Relaxed surfaces of WPd2 (Immm)

Miller indices refer to the conventional cell with roughly a = 2.7 Å, b = 3.9 Å, c = 8.2 Å. A slab's termination, or an adsorbate's site, needn't be the most stable one. Unless it was free, the lattice is the bulk crystal's, which may come from another functional.

A (001) slab (8 Pd and 4 W atoms), relaxed in PBEsol:
12
Lattice="2.7423 0 0 0 3.9121 0 0 0 29.6801" pbc="T T F"
Pd 0 0 7.437
W 1.371 1.956 8.731
Pd 0 0 10.1
Pd 1.371 1.956 11.455
W 0 0 12.799
Pd 1.371 1.956 14.147
Pd 0 0 15.533
W 1.371 1.956 16.881
Pd 0 0 18.225
Pd 1.371 1.956 19.58
W 0 0 20.949
Pd 1.371 1.956 22.243

A (110) slab (14 Pd and 7 W atoms), relaxed in PBEsol:
21
Lattice="4.7293 0 0 -2.3161 4.1233 0 0 0 28.2133" pbc="T T F"
Pd 2.363 1.334 7.351
Pd 0.006 2.713 7.351
W 0.004 0.006 7.509
W 0.774 1.322 9.548
Pd 3.143 2.701 9.624
Pd 0.816 4.063 9.624
Pd 3.953 1.342 11.86
W 1.595 2.726 11.875
Pd -0.766 4.103 11.86
Pd 2.34 1.334 14.107
Pd 0.017 2.694 14.107
W 2.385 4.076 14.107
W 0.762 1.302 16.338
Pd 3.134 2.686 16.353
Pd 0.807 4.048 16.353
Pd 3.943 1.327 18.589
Pd -0.774 4.088 18.589
W 1.584 2.706 18.666
W 2.354 4.022 20.705
Pd 2.352 1.315 20.862
Pd -0.005 2.694 20.862

A (013) slab (14 Pd and 7 W atoms), relaxed in PBEsol:
21
Lattice="2.7423 0 0 1.3712 7.148 0 0 0 28.1644" pbc="T T F"
Pd 2.742 1.614 7.385
Pd 1.371 4.07 7.354
W 2.742 6.408 7.518
W 1.371 2.476 9.562
Pd 2.742 4.843 9.622
Pd 2.742 0.101 9.659
Pd 2.742 3.309 11.819
Pd 1.371 0.927 11.873
W 1.371 5.687 11.855
W 2.742 1.762 14.082
Pd 1.371 4.137 14.081
Pd 2.742 6.534 14.084
Pd 2.742 0.214 16.346
Pd 1.371 2.597 16.292
W 2.742 4.984 16.31
Pd 2.742 3.423 18.505
Pd 1.371 5.829 18.543
W 1.371 1.048 18.603
W 1.371 4.263 20.646
Pd 2.742 1.909 20.779
Pd 2.742 6.601 20.81

A (015) slab (20 Pd and 10 W atoms), relaxed in PBEsol:
30
Lattice="2.7423 0 0 1.3712 10.5977 0 0 0 29.2809" pbc="T T F"
Pd 1.371 9.537 7.453
W 2.742 7.262 8.018
Pd 1.371 4.934 8.312
Pd 2.742 2.517 8.85
W 1.371 0.23 9.385
Pd 1.371 8.507 9.948
Pd 2.742 6.14 10.382
W 1.371 3.813 10.801
Pd 2.742 1.515 11.376
Pd 2.742 9.797 11.92
W 1.371 7.443 12.396
Pd 2.742 5.105 12.846
Pd 1.371 2.787 13.387
W 2.742 0.475 13.902
Pd 2.742 8.748 14.395
Pd 1.371 6.393 14.886
W 2.742 4.068 15.379
Pd 1.371 1.756 15.893
Pd 1.371 10.036 16.435
W 2.742 7.698 16.885
Pd 1.371 5.344 17.361
Pd 2.742 3.028 17.905
W 1.371 0.73 18.48
Pd 1.371 9.001 18.899
Pd 2.742 6.634 19.333
W 1.371 4.313 19.896
Pd 2.742 2.026 20.431
Pd 2.742 10.206 20.969
W 1.371 7.879 21.263
Pd 2.742 5.603 21.828
